Relaxed structures: Sr2GaNbO6

Films of Sr2GaNbO6 with (100) faces were cut to different thicknesses. Each has the bulk's composition, and bare surfaces. The in-plane lattice was held at the bulk's, and all atoms relaxed.

The (100) surface of Sr2GaNbO6 (I4/m), 5.5 Å film, relaxed in r2SCAN (VASP):
20
Lattice="7.9377 0 0 0 5.5699 0 0 0 18.1813" pbc="T T F"
O 0 1.619 6.605
O 3.969 4.31 6.922
Sr 2.039 0.123 7.312
Sr 5.898 0.123 7.312
Nb 0 2.695 8.077
O 0 4.667 8.114
O 1.945 2.819 8.241
O 5.992 2.819 8.241
Ga 3.969 3.039 8.209
O 3.969 1.151 8.474
O 0 1.633 9.707
O 2.024 5.536 9.94
O 5.914 5.536 9.94
Ga 0 5.316 9.972
Nb 3.969 0.09 10.104
O 3.969 3.688 10.067
Sr 1.929 2.662 10.869
Sr 6.008 2.662 10.869
O 0 4.045 11.259
O 3.969 1.166 11.576

The (100) surface of Sr2GaNbO6 (I4/m), 5.5 Å film, relaxed in PBEsol (VASP):
20
Lattice="7.9242 0 0 0 5.5441 0 0 0 18.1813" pbc="T T F"
O 0 1.608 6.615
O 3.962 4.31 6.941
Sr 2.035 0.134 7.334
Sr 5.89 0.134 7.334
Nb 0 2.683 8.086
O 0 4.65 8.093
Ga 3.962 3.038 8.221
O 1.939 2.806 8.259
O 5.985 2.806 8.259
O 3.962 1.152 8.468
O 0 1.62 9.714
O 2.023 5.51 9.923
O 5.901 5.51 9.923
Ga 0 5.278 9.961
Nb 3.962 0.09 10.095
O 3.962 3.667 10.088
Sr 1.928 2.638 10.848
Sr 5.997 2.638 10.848
O 0 4.006 11.241
O 3.962 1.164 11.566

The (100) surface of Sr2GaNbO6 (I4/m), 8.3 Å film, relaxed in r2SCAN (VASP):
30
Lattice="7.9377 0 0 0 5.5699 0 0 0 20.9534" pbc="T T F"
O 3.969 4.31 6.635
O 0 1.111 6.662
Sr 2.06 5.449 7.552
Sr 5.878 5.449 7.552
Nb 0 2.53 7.829
O 1.952 2.724 7.759
O 5.985 2.724 7.759
Ga 3.969 2.902 7.785
O 0 4.412 8.726
O 3.969 1.143 8.768
O 3.969 3.936 9.417
O 0 1.631 9.462
Ga 0 0 10.477
O 1.99 0 10.477
Nb 3.969 0 10.477
O 5.947 0 10.477
Sr 2.013 2.785 10.477
Sr 5.924 2.785 10.477
O 3.969 1.634 11.537
O 0 3.939 11.492
O 0 1.158 12.228
O 3.969 4.427 12.185
Nb 0 3.04 13.124
Ga 3.969 2.668 13.169
O 1.952 2.845 13.195
O 5.985 2.845 13.195
Sr 2.06 0.121 13.401
Sr 5.878 0.121 13.401
O 3.969 1.26 14.319
O 0 4.459 14.291

The (100) surface of Sr2GaNbO6 (I4/m), 8.3 Å film, relaxed in PBEsol (VASP):
30
Lattice="7.9242 0 0 0 5.5441 0 0 0 20.9534" pbc="T T F"
O 0 1.089 6.69
O 3.962 4.306 6.65
Sr 2.055 5.424 7.576
Sr 5.869 5.424 7.576
Nb 0 2.522 7.844
O 1.948 2.711 7.77
O 5.977 2.711 7.77
Ga 3.962 2.89 7.787
O 0 4.399 8.719
O 3.962 1.125 8.767
O 3.962 3.907 9.43
O 0 1.639 9.484
Ga 0 0 10.477
O 1.988 0 10.477
Nb 3.962 0 10.477
O 5.937 0 10.477
Sr 2.014 2.772 10.477
Sr 5.91 2.772 10.477
O 3.962 1.637 11.524
O 0 3.905 11.469
O 0 1.145 12.234
O 3.962 4.419 12.186
Nb 0 3.022 13.109
Ga 3.962 2.654 13.166
O 1.948 2.833 13.184
O 5.977 2.833 13.184
Sr 2.055 0.12 13.377
Sr 5.869 0.12 13.377
O 3.962 1.239 14.303
O 0 4.455 14.263

The (100) surface of Sr2GaNbO6 (I4/m), 11.1 Å film, relaxed in r2SCAN (VASP):
40
Lattice="7.9377 0 0 0 5.5699 0 0 0 23.7254" pbc="T T F"
O 3.969 4.314 6.617
O 0 1.056 6.668
Sr 2.062 5.425 7.556
Sr 5.876 5.425 7.556
O 1.944 2.724 7.741
O 5.993 2.724 7.741
Nb 0 2.485 7.823
Ga 3.969 2.916 7.78
O 3.969 1.175 8.767
O 0 4.366 8.769
O 0 1.579 9.44
O 3.969 3.962 9.395
Ga 0 5.46 10.431
O 1.989 0 10.464
Nb 3.969 0.048 10.452
O 5.949 0 10.464
Sr 1.997 2.796 10.51
Sr 5.941 2.796 10.51
O 3.969 1.621 11.627
O 0 3.926 11.641
O 0 1.164 12.098
O 3.969 4.429 12.085
Sr 1.972 5.558 13.215
Sr 5.966 5.558 13.215
Nb 0 2.737 13.273
O 1.98 2.785 13.261
O 5.958 2.785 13.261
Ga 3.969 2.895 13.295
O 3.969 1.206 14.286
O 0 4.393 14.33
O 0 1.61 14.959
O 3.969 3.989 14.957
Nb 3.969 0.3 15.902
Ga 0 5.439 15.945
O 2.025 0.061 15.985
O 5.913 0.061 15.985
Sr 1.907 2.929 16.169
Sr 6.03 2.929 16.169
O 3.969 1.729 17.058
O 0 4.04 17.108

The (100) surface of Sr2GaNbO6 (I4/m), 11.1 Å film, relaxed in PBEsol (VASP):
40
Lattice="7.9242 0 0 0 5.5441 0 0 0 23.7254" pbc="T T F"
O 3.962 4.308 6.642
O 0 1.033 6.704
Sr 2.057 5.399 7.587
Sr 5.867 5.399 7.587
Nb 0 2.475 7.846
O 1.939 2.711 7.76
O 5.985 2.711 7.76
Ga 3.962 2.903 7.792
O 3.962 1.157 8.768
O 0 4.353 8.767
O 3.962 3.932 9.419
O 0 1.588 9.471
Ga 0 5.431 10.435
O 1.987 0 10.468
O 5.937 0 10.468
Nb 3.962 0.051 10.458
Sr 1.996 2.784 10.515
Sr 5.928 2.784 10.515
O 3.962 1.632 11.614
O 0 3.889 11.629
O 0 1.14 12.111
O 3.962 4.428 12.097
Sr 1.966 5.532 13.211
Sr 5.958 5.532 13.211
Nb 0 2.721 13.267
O 1.975 2.772 13.257
O 5.949 2.772 13.257
Ga 3.962 2.886 13.291
O 3.962 1.184 14.254
O 0 4.384 14.307
O 0 1.615 14.957
O 3.962 3.964 14.959
Nb 3.962 0.297 15.88
Ga 0 5.413 15.933
O 2.023 0.061 15.966
O 5.901 0.061 15.966
Sr 1.905 2.917 16.139
Sr 6.019 2.917 16.139
O 3.962 1.739 17.021
O 0 4.008 17.083
